Relaxed structures from a DFT study of interstitial F in amorphous InGaZnO4 of low density (5.53 g/cm³)

They can include metastable forms and reference structures, such as a clean host or a free molecule. Learned potentials proposed many of the starting structures, and made any amorphous part.

A periodic cell (FGa24In24O96Zn24, charge -1), relaxed in r2SCAN:
169
Lattice="13.19 0 0 0 13.19 0 0 0 13.19" pbc="T T T"
O 1.67 3.67 0.043
O 5.97 11.13 0.034
In 8.022 4.774 0.153
Zn 8.345 7.69 0.164
O 11.345 11.749 0.326
O 5.607 0.95 0.352
In 11.392 4.737 0.416
Zn 12.861 7.772 0.401
Ga 3.121 7.192 0.485
O 0.345 0.766 0.574
O 9.562 9.057 0.598
Ga 5.71 9.412 0.589
Zn 9.44 12.592 0.638
O 9.937 1.283 0.725
O 4.44 3.83 0.69
O 7.423 3.028 1.238
O 4.559 8.065 1.184
Zn 11.764 1.197 1.496
O 7.602 6.41 1.517
O 0.716 11.222 1.615
O 9.754 4.681 1.719
Zn 1.391 4.439 1.8
O 2.372 6.218 1.827
O 3.343 12.633 1.791
Ga 12.109 11.33 1.957
Zn 1.474 13.045 1.99
O 12.734 4.731 2.072
O 8.788 11.589 2.112
In 6.453 1.325 2.189
O 6.683 9.182 2.238
O 13.164 7.859 2.252
In 9.2 2.705 2.42
Ga 4.208 3.873 2.495
In 5.951 7.112 2.646
In 9.07 9.589 2.58
O 11.587 12.827 2.928
O 11.242 2.438 3.018
O 11.219 10.155 3.023
O 2.53 3.589 3.11
Ga 1.417 7.125 3.122
O 5.165 5.27 3.193
O 9.859 7.784 3.207
O 6.055 12.695 3.179
O 8.185 1.188 3.348
O 5.385 2.69 3.394
In 9.124 5.908 3.377
Ga 4.262 12.384 3.351
Zn 11.718 8.305 3.501
O 0.87 0.845 3.557
Ga 11.981 4.05 3.596
Ga 6.029 9.945 3.843
In 8.068 12.417 3.866
O 4.378 10.7 4.046
Zn 12.214 1.019 4.137
O 8.35 3.964 4.118
Ga 6.527 4.441 4.243
O 2.256 8.351 4.217
O 3.654 0.524 4.444
O 7.175 6.342 4.355
O 10.902 5.237 4.464
O 0.971 5.925 4.526
O 7.672 10.387 4.458
Zn 10.998 11.474 4.503
O 5.387 8.346 4.596
Zn 1.67 4.133 4.75
Ga 1.957 0.958 4.959
O 13.051 3.361 4.996
Zn 3.597 9.268 5.207
In 4.747 2.068 5.337
O 12.527 8.053 5.306
F 10.067 9.531 5.319
O 9.4 12.158 5.487
Zn 12.122 6.158 5.641
Zn 1.253 7.585 5.654
O 5.834 3.748 5.806
Ga 6.467 7.37 5.769
O 11.672 1.153 5.944
O 2.519 2.599 5.887
O 12.211 11.123 5.913
Zn 9.05 3.756 6.109
O 1.682 12.979 6.345
Ga 12.254 2.79 6.581
O 7.865 8.217 6.598
In 8.437 10.314 6.573
In 11.698 9.25 6.76
O 8.721 1.987 6.94
O 8.125 5.304 6.879
In 10.04 0.329 6.952
O 4.913 0.831 6.977
O 5.365 6.587 6.979
O 10.716 6.788 7.141
O 3.412 9.75 7.108
O 10.824 3.762 7.186
Zn 6.261 4.892 7.318
O 6.622 11.13 7.253
O 13.082 5.409 7.39
Ga 8.876 6.887 7.423
In 0.057 12.075 7.358
O 1.553 7.581 7.48
Ga 2.016 2.869 7.695
In 3.232 12.981 7.733
O 10.037 9.683 7.916
O 0.273 2.35 7.954
Ga 11.368 5.295 8.062
O 0.245 10.019 8.124
O 2.438 4.532 8.218
Ga 2.007 9.208 8.165
Zn 5.156 10.261 8.215
Zn 6.924 12.7 8.225
Ga 1.358 6.02 8.426
O 8.898 12.49 8.383
O 11.67 13.075 8.425
Zn 5.175 2.026 8.501
Zn 4.941 7.358 8.699
O 3.114 1.779 8.79
O 5.485 3.898 8.849
In 8.285 2.227 8.944
O 1.371 12.683 9.021
O 4.075 11.683 9.064
O 8.912 7.264 9.239
O 6.605 1.048 9.258
O 5.791 8.919 9.392
O 3.233 6.711 9.458
Ga 9.968 8.859 9.548
In 13.074 0.955 9.587
O 8.269 4.185 9.552
Zn 3.867 4.852 9.553
O 11.237 5.258 9.882
O 5.984 6.262 10.044
O 11.677 8.163 9.973
O 1.953 9.188 10.058
In 10.093 12.549 10.117
Ga 6.62 4.595 10.235
O 0.79 6.435 10.215
In 13 9.837 10.303
O 9.443 1.366 10.358
O 11.122 10.748 10.4
Zn 9.427 5.345 10.633
In 7.237 7.867 10.558
In 2.666 11.653 10.585
Ga 2.929 1.829 10.665
Ga 12.212 6.567 10.729
Ga 2.286 7.398 10.916
O 8.829 9.36 10.901
O 1.103 1.986 10.965
O 3.686 3.468 11.014
O 11.769 0.563 11.197
O 3.436 0.294 11.463
O 0.723 11.454 11.453
O 6.611 4.007 11.931
O 8.362 6.4 11.895
In 10.353 2.1 12.005
O 9.03 11.877 12.027
Zn 7.573 10.63 12.116
O 9.787 4.103 12.244
O 3.264 6.116 12.179
In 10.503 10.133 12.33
Zn 12.723 12.633 12.436
O 12.1 6.361 12.547
O 6.827 8.741 12.499
O 12.592 9.335 12.491
O 3.247 10.854 12.468
Ga 3.262 4.32 12.577
Ga 0.591 2.302 12.711
O 1.868 8.174 12.702
Zn 5.84 2.687 12.941
O 12.086 2.881 12.968
In 1.367 10.223 13.117
In 4.393 12.518 13.15

A periodic cell (FGa24In24O96Zn24, charge -1), relaxed in HSE06:
169
Lattice="13.19 0 0 0 13.19 0 0 0 13.19" pbc="T T T"
O 1.67 3.667 0.048
O 5.956 11.109 0.012
Zn 8.376 7.682 0.143
In 8.014 4.766 0.153
O 11.35 11.739 0.326
O 5.643 0.929 0.351
In 11.387 4.733 0.418
Zn 12.78 7.795 0.427
Ga 3.134 7.201 0.478
O 0.333 0.776 0.571
O 9.619 9.032 0.583
Ga 5.741 9.397 0.584
Zn 9.447 12.58 0.637
O 9.948 1.274 0.725
O 4.428 3.798 0.685
O 7.431 3.029 1.245
O 4.596 8.045 1.166
Zn 11.759 1.18 1.508
O 7.621 6.405 1.506
O 0.724 11.22 1.584
O 9.759 4.674 1.725
Zn 1.396 4.475 1.79
O 2.357 6.263 1.823
O 3.361 12.647 1.789
Ga 12.124 11.325 1.951
Zn 1.481 13.046 1.98
O 12.73 4.72 2.06
O 8.792 11.571 2.12
In 6.462 1.324 2.189
O 6.702 9.17 2.234
O 13.137 7.862 2.266
In 9.2 2.707 2.424
Ga 4.218 3.856 2.488
In 9.1 9.583 2.545
In 5.973 7.098 2.627
O 11.615 12.823 2.929
O 11.241 2.447 3.012
O 11.226 10.165 3.023
O 2.538 3.623 3.101
Ga 1.405 7.151 3.126
O 5.202 5.25 3.151
O 9.843 7.789 3.211
O 6.062 12.708 3.187
O 8.202 1.165 3.312
Ga 4.275 12.383 3.348
O 5.369 2.659 3.385
In 9.123 5.906 3.362
Zn 11.706 8.314 3.528
O 0.887 0.834 3.568
Ga 11.977 4.064 3.59
Ga 6.032 9.924 3.831
In 8.064 12.408 3.862
O 4.388 10.692 4.02
Zn 12.23 1.043 4.13
O 8.348 3.96 4.116
Ga 6.536 4.442 4.237
O 2.213 8.37 4.243
O 7.176 6.335 4.342
O 10.895 5.251 4.441
O 3.659 0.503 4.457
O 0.968 5.932 4.508
O 7.647 10.402 4.475
Zn 11.002 11.502 4.494
O 5.385 8.329 4.572
Zn 1.659 4.136 4.734
Ga 1.968 0.938 4.969
O 13.038 3.368 4.991
Zn 3.586 9.278 5.193
In 4.733 2.067 5.326
O 12.494 8.058 5.349
F 10.07 9.548 5.317
O 9.39 12.165 5.484
Zn 12.037 6.179 5.681
Zn 1.22 7.548 5.666
O 5.804 3.751 5.778
Ga 6.456 7.36 5.752
O 11.663 1.161 5.933
O 2.511 2.591 5.885
O 12.21 11.17 5.922
Zn 9.034 3.744 6.135
O 1.694 12.973 6.361
Ga 12.253 2.787 6.576
O 7.863 8.195 6.574
In 8.422 10.28 6.551
In 11.708 9.319 6.756
In 10.049 0.326 6.943
O 8.087 5.283 6.881
O 4.887 0.857 6.972
O 8.736 1.977 6.973
O 5.36 6.599 6.975
O 3.415 9.733 7.112
O 10.832 3.755 7.19
O 10.673 6.732 7.163
Zn 6.215 4.885 7.303
O 6.66 11.108 7.308
O 13.063 5.429 7.413
Ga 8.845 6.858 7.419
In 0.07 12.093 7.371
O 1.559 7.575 7.488
Ga 2.016 2.873 7.691
In 3.233 13.003 7.746
O 0.274 2.358 7.948
O 10.037 9.676 7.906
Ga 11.361 5.272 8.091
O 0.246 10.036 8.114
O 2.417 4.536 8.222
Ga 2.004 9.205 8.16
Zn 5.151 10.26 8.236
Zn 6.975 12.681 8.263
Ga 1.343 6.026 8.44
O 8.939 12.539 8.414
O 11.693 13.1 8.415
Zn 5.185 2.023 8.504
Zn 4.944 7.349 8.714
O 3.11 1.791 8.793
O 5.476 3.899 8.854
In 8.301 2.194 8.97
O 1.372 12.711 9.029
O 4.046 11.685 9.059
O 8.881 7.269 9.221
O 6.612 1.045 9.259
O 5.792 8.912 9.41
O 3.231 6.707 9.477
Ga 9.956 8.825 9.524
In 13.081 0.975 9.584
O 8.263 4.151 9.561
Zn 3.847 4.842 9.558
O 11.232 5.267 9.905
O 6.001 6.255 10.046
O 11.668 8.174 9.985
O 1.923 9.178 10.045
In 10.126 12.568 10.129
Ga 6.62 4.585 10.235
O 0.78 6.441 10.228
In 13.001 9.842 10.296
O 9.438 1.359 10.403
O 11.155 10.786 10.414
In 7.24 7.859 10.559
In 2.663 11.698 10.592
Ga 2.924 1.837 10.666
Zn 9.422 5.293 10.654
Ga 12.206 6.579 10.744
Ga 2.28 7.406 10.918
O 8.852 9.351 10.889
O 1.105 1.982 10.972
O 3.676 3.47 11.02
O 11.783 0.579 11.188
O 0.727 11.451 11.442
O 3.458 0.314 11.461
O 6.616 3.999 11.93
O 8.364 6.383 11.89
In 10.361 2.098 12.024
O 9.038 11.863 12.026
Zn 7.566 10.635 12.09
O 3.253 6.107 12.193
O 9.776 4.086 12.271
In 10.506 10.138 12.306
Zn 12.721 12.63 12.426
O 6.861 8.742 12.494
O 12.606 9.336 12.483
O 3.235 10.898 12.456
Ga 3.257 4.317 12.582
O 12.065 6.37 12.559
Ga 0.585 2.31 12.711
O 1.924 8.206 12.684
Zn 5.844 2.679 12.947
O 12.088 2.907 12.93
In 1.376 10.223 13.09
In 4.404 12.522 13.152
